Relaxed structures: Fm-3m LiBr(110) on P21/c HfO2(10-1)

5 cells of LiBr(110) on 3 of HfO2(10-1), with [001] along [010]; the film is strained by +4.5% and −5.0% in the plane and +0.9% along its normal. The learned potential PET-MAD placed the film on the substrate, for up to three pairs of terminations. DFT then relaxed up to 6 Å on each side of the interface, with the rest of the substrate held and the rest of the film rigid, and the same atoms of each slab alone.

The interface (50 Br, 60 Hf, 50 Li and 120 O atoms), relaxed in r2SCAN+rVV10:
280
Lattice="5.1704 0 0 0 20.1034 0 0 0 53.76" pbc="T T F"
O 4.761 5.865 7.42
O 4.761 12.566 7.42
O 4.761 19.267 7.42
O 3.947 2.889 8.327
O 3.947 9.59 8.327
O 3.947 16.291 8.327
Hf 4.998 0.942 8.357
Hf 4.998 7.643 8.357
Hf 4.998 14.344 8.357
O 1.231 2.549 8.541
O 1.231 9.25 8.541
O 1.231 15.951 8.541
Hf 0.091 4.399 8.735
Hf 0.091 11.1 8.735
Hf 0.091 17.801 8.735
O 0.968 6.368 9.379
O 0.968 13.069 9.379
O 0.968 19.77 9.379
O 3.497 0.722 9.587
O 3.497 7.423 9.587
O 3.497 14.124 9.587
Hf 2.743 2.687 10.026
Hf 2.743 9.388 10.026
Hf 2.743 16.089 10.026
O 3.851 4.677 10.23
O 3.851 11.378 10.23
O 3.851 18.079 10.23
O 1.332 4.205 10.568
O 1.332 10.906 10.568
O 1.332 17.608 10.568
Hf 2.378 6.146 10.78
Hf 2.378 12.847 10.78
Hf 2.378 19.548 10.78
O 1.713 1.393 11.307
O 1.713 8.094 11.307
O 1.713 14.795 11.307
O 4.292 2.514 11.501
O 4.292 9.215 11.501
O 4.292 15.916 11.501
Hf 4.954 4.398 12.144
Hf 4.954 11.099 12.144
Hf 4.954 17.8 12.144
O 3.93 6.389 12.297
O 3.93 13.091 12.297
O 3.93 19.792 12.297
O 1.254 5.922 12.566
O 1.254 12.623 12.566
O 1.254 19.324 12.566
Hf 0.209 1.22 12.672
Hf 0.209 7.921 12.672
Hf 0.209 14.622 12.672
O 0.848 3.136 13.336
O 0.848 9.838 13.336
O 0.848 16.539 13.336
O 3.433 4.235 13.499
O 3.433 10.936 13.499
O 3.433 17.637 13.499
Hf 2.799 6.173 14.133
Hf 2.799 12.874 14.133
Hf 2.799 19.575 14.133
O 3.837 1.446 14.274
O 3.837 8.147 14.274
O 3.837 14.848 14.274
O 1.334 0.967 14.536
O 1.334 7.668 14.536
O 1.334 14.369 14.536
Hf 2.371 2.941 14.676
Hf 2.371 9.642 14.676
Hf 2.371 16.343 14.676
O 1.737 4.879 15.311
O 1.737 11.58 15.311
O 1.737 18.281 15.311
O 4.323 5.977 15.473
O 4.323 12.678 15.473
O 4.323 19.38 15.473
Hf 4.956 1.214 16.108
Hf 4.956 7.915 16.108
Hf 4.956 14.616 16.108
O 3.919 3.188 16.248
O 3.919 9.889 16.248
O 3.919 16.59 16.248
O 1.252 2.709 16.511
O 1.252 9.41 16.511
O 1.252 16.111 16.511
Hf 0.214 4.683 16.651
Hf 0.214 11.384 16.651
Hf 0.214 18.086 16.651
O 0.848 6.621 17.285
O 0.848 13.322 17.285
O 0.848 20.023 17.285
O 3.433 1.018 17.448
O 3.433 7.72 17.448
O 3.433 14.421 17.448
Hf 2.799 2.956 18.082
Hf 2.799 9.657 18.082
Hf 2.799 16.358 18.082
O 3.837 4.93 18.222
O 3.837 11.631 18.222
O 3.837 18.332 18.222
O 1.334 4.452 18.485
O 1.334 11.153 18.485
O 1.334 17.854 18.485
Hf 2.371 6.426 18.625
Hf 2.371 13.127 18.625
Hf 2.371 19.828 18.625
O 1.737 1.662 19.26
O 1.737 8.363 19.26
O 1.737 15.064 19.26
O 4.323 2.761 19.422
O 4.323 9.462 19.422
O 4.323 16.163 19.422
Hf 4.956 4.698 20.057
Hf 4.956 11.399 20.057
Hf 4.956 18.101 20.057
O 3.919 6.673 20.197
O 3.919 13.374 20.197
O 3.919 20.075 20.197
O 1.252 6.194 20.459
O 1.252 12.895 20.459
O 1.252 19.596 20.459
Hf 0.214 1.467 20.6
Hf 0.214 8.168 20.6
Hf 0.214 14.869 20.6
O 0.848 3.404 21.234
O 0.848 10.105 21.234
O 0.848 16.807 21.234
O 3.433 4.503 21.397
O 3.433 11.204 21.397
O 3.433 17.905 21.397
Hf 2.787 6.419 22.035
O 3.834 8.401 22.146
Hf 2.78 13.138 22.053
Hf 2.788 19.826 22.066
O 3.844 1.715 22.194
O 3.844 15.096 22.19
O 1.341 7.948 22.433
O 1.329 14.643 22.446
O 1.338 1.254 22.451
Hf 2.374 3.221 22.591
Hf 2.376 9.933 22.55
Hf 2.369 16.637 22.588
O 1.705 5.133 23.205
O 1.676 11.818 23.171
O 1.693 18.515 23.188
O 4.29 6.258 23.411
O 4.206 12.965 23.52
O 4.261 19.669 23.472
Hf 4.963 8.195 23.939
Hf 4.959 1.47 24.028
Hf 4.973 14.895 24.016
O 3.907 10.13 24.084
O 3.904 3.418 24.191
O 3.922 16.784 24.183
O 1.246 9.692 24.449
O 1.267 2.99 24.498
O 1.295 16.366 24.497
Hf 0.175 4.955 24.622
Hf 0.177 11.662 24.633
Hf 0.199 18.351 24.698
O 1.003 0.174 25.07
O 0.946 6.928 25.092
O 1 13.571 25.061
O 3.576 8.037 25.412
O 3.651 1.337 25.602
O 3.7 14.701 25.614
Hf 2.664 9.941 25.918
Hf 2.736 16.668 26.042
O 3.802 18.534 26.037
Hf 2.658 3.208 26.066
O 3.825 5.198 26.077
O 3.911 11.589 26.206
O 1.339 4.82 26.45
Hf 2.43 6.742 26.39
O 1.376 11.486 26.417
O 1.375 18.15 26.436
Hf 2.409 13.451 26.47
Hf 2.416 20.06 26.474
O 1.688 1.805 27.12
O 1.872 8.594 27.203
O 1.73 15.169 27.155
Li 5.028 5.143 27.558
Li 5.162 11.467 27.698
Li 0.507 1.841 28.511
Br 4.117 7.244 28.632
Br 3.742 3.545 28.71
Br 3.904 16.567 28.675
Li 1.197 15.942 28.772
Br 3.794 0.026 28.868
Li 1.347 8.329 28.976
Br 3.451 12.777 28.951
Br 0.972 10.354 30.308
Li 3.666 14.696 30.699
Li 3.773 18.314 30.744
Li 3.64 1.87 30.828
Br 1.19 18.252 30.82
Br 1.109 2.11 30.939
Br 1.307 6.215 30.853
Br 1.062 14.45 30.886
Li 3.866 6.135 31.029
Li 3.587 10.513 30.968
Li 1.141 0.043 32.617
Br 3.741 8.362 32.601
Li 1.125 16.444 32.647
Li 1.175 4.072 32.651
Br 3.68 12.266 32.749
Li 1.094 12.588 32.716
Br 3.726 0.162 32.804
Br 3.762 4.235 32.77
Li 1.158 8.078 32.807
Br 3.71 16.309 32.796
Br 1.137 2.222 34.701
Li 3.723 2.222 34.701
Br 1.137 6.243 34.701
Li 3.723 6.243 34.701
Br 1.137 10.264 34.701
Li 3.723 10.264 34.701
Br 1.137 14.284 34.701
Li 3.723 14.284 34.701
Br 1.137 18.305 34.701
Li 3.723 18.305 34.701
Li 1.137 0.212 36.642
Br 3.723 0.212 36.642
Li 1.137 4.232 36.642
Br 3.723 4.232 36.642
Li 1.137 8.253 36.642
Br 3.723 8.253 36.642
Li 1.137 12.274 36.642
Br 3.723 12.274 36.642
Li 1.137 16.294 36.642
Br 3.723 16.294 36.642
Br 1.137 2.222 38.582
Li 3.723 2.222 38.582
Br 1.137 6.243 38.582
Li 3.723 6.243 38.582
Br 1.137 10.264 38.582
Li 3.723 10.264 38.582
Br 1.137 14.284 38.582
Li 3.723 14.284 38.582
Br 1.137 18.305 38.582
Li 3.723 18.305 38.582
Li 1.137 0.212 40.523
Br 3.723 0.212 40.523
Li 1.137 4.232 40.523
Br 3.723 4.232 40.523
Li 1.137 8.253 40.523
Br 3.723 8.253 40.523
Li 1.137 12.274 40.523
Br 3.723 12.274 40.523
Li 1.137 16.294 40.523
Br 3.723 16.294 40.523
Li 3.718 2.229 42.324
Li 3.718 6.25 42.324
Li 3.718 10.271 42.324
Li 3.718 14.291 42.324
Li 3.718 18.312 42.324
Br 1.131 2.219 42.435
Br 1.131 6.239 42.435
Br 1.131 10.26 42.435
Br 1.131 14.28 42.435
Br 1.131 18.301 42.435
Br 3.717 0.214 44.344
Br 3.717 4.235 44.344
Br 3.717 8.256 44.344
Br 3.717 12.276 44.344
Br 3.717 16.297 44.344
Li 1.13 0.223 44.666
Li 1.13 4.244 44.666
Li 1.13 8.265 44.666
Li 1.13 12.285 44.666
Li 1.13 16.306 44.666
Li 3.719 2.226 45.917
Li 3.719 6.247 45.917
Li 3.719 10.267 45.917
Li 3.719 14.288 45.917
Li 3.719 18.309 45.917
Br 1.135 2.227 46.387
Br 1.135 6.247 46.387
Br 1.135 10.268 46.387
Br 1.135 14.289 46.387
Br 1.135 18.309 46.387

The strained slab of Fm-3m LiBr(110) alone (50 Br and 50 Li atoms), relaxed in r2SCAN+rVV10:
100
Lattice="5.1704 0 0 0 20.1034 0 0 0 30.72" pbc="T T F"
Br 3.717 0.195 6.588
Br 3.717 4.215 6.588
Br 3.717 8.236 6.588
Br 3.717 12.257 6.588
Br 3.717 16.277 6.588
Li 1.129 0.197 7.054
Li 1.129 4.218 7.054
Li 1.129 8.239 7.054
Li 1.129 12.259 7.054
Li 1.129 16.28 7.054
Li 3.716 2.208 8.31
Li 3.716 6.228 8.31
Li 3.716 10.249 8.31
Li 3.716 14.27 8.31
Li 3.716 18.29 8.31
Br 1.13 2.208 8.631
Br 1.13 6.228 8.631
Br 1.13 10.249 8.631
Br 1.13 14.27 8.631
Br 1.13 18.29 8.631
Br 3.72 0.196 10.535
Br 3.72 4.217 10.535
Br 3.72 8.237 10.535
Br 3.72 12.258 10.535
Br 3.72 16.279 10.535
Li 1.135 0.203 10.645
Li 1.135 4.224 10.645
Li 1.135 8.244 10.645
Li 1.135 12.265 10.645
Li 1.135 16.286 10.645
Br 1.134 2.209 12.447
Li 3.719 2.209 12.447
Br 1.134 6.229 12.447
Li 3.719 6.229 12.447
Br 1.134 10.25 12.447
Li 3.719 10.25 12.447
Br 1.134 14.271 12.447
Li 3.719 14.271 12.447
Br 1.134 18.291 12.447
Li 3.719 18.291 12.447
Li 1.134 0.198 14.387
Br 3.719 0.198 14.387
Li 1.134 4.219 14.387
Br 3.719 4.219 14.387
Li 1.134 8.24 14.387
Br 3.719 8.24 14.387
Li 1.134 12.26 14.387
Br 3.719 12.26 14.387
Li 1.134 16.281 14.387
Br 3.719 16.281 14.387
Br 1.134 2.209 16.328
Li 3.719 2.209 16.328
Br 1.134 6.229 16.328
Li 3.719 6.229 16.328
Br 1.134 10.25 16.328
Li 3.719 10.25 16.328
Br 1.134 14.271 16.328
Li 3.719 14.271 16.328
Br 1.134 18.291 16.328
Li 3.719 18.291 16.328
Li 1.134 0.198 18.268
Br 3.719 0.198 18.268
Li 1.134 4.219 18.268
Br 3.719 4.219 18.268
Li 1.134 8.24 18.268
Br 3.719 8.24 18.268
Li 1.134 12.26 18.268
Br 3.719 12.26 18.268
Li 1.134 16.281 18.268
Br 3.719 16.281 18.268
Li 3.714 2.216 20.07
Li 3.714 6.237 20.07
Li 3.714 10.257 20.07
Li 3.714 14.278 20.07
Li 3.714 18.299 20.07
Br 1.128 2.205 20.18
Br 1.128 6.226 20.18
Br 1.128 10.246 20.18
Br 1.128 14.267 20.18
Br 1.128 18.288 20.18
Br 3.713 0.201 22.089
Br 3.713 4.222 22.089
Br 3.713 8.242 22.089
Br 3.713 12.263 22.089
Br 3.713 16.284 22.089
Li 1.126 0.21 22.411
Li 1.126 4.231 22.411
Li 1.126 8.251 22.411
Li 1.126 12.272 22.411
Li 1.126 16.293 22.411
Li 3.715 2.212 23.663
Li 3.715 6.233 23.663
Li 3.715 10.254 23.663
Li 3.715 14.274 23.663
Li 3.715 18.295 23.663
Br 1.131 2.213 24.132
Br 1.131 6.234 24.132
Br 1.131 10.254 24.132
Br 1.131 14.275 24.132
Br 1.131 18.296 24.132
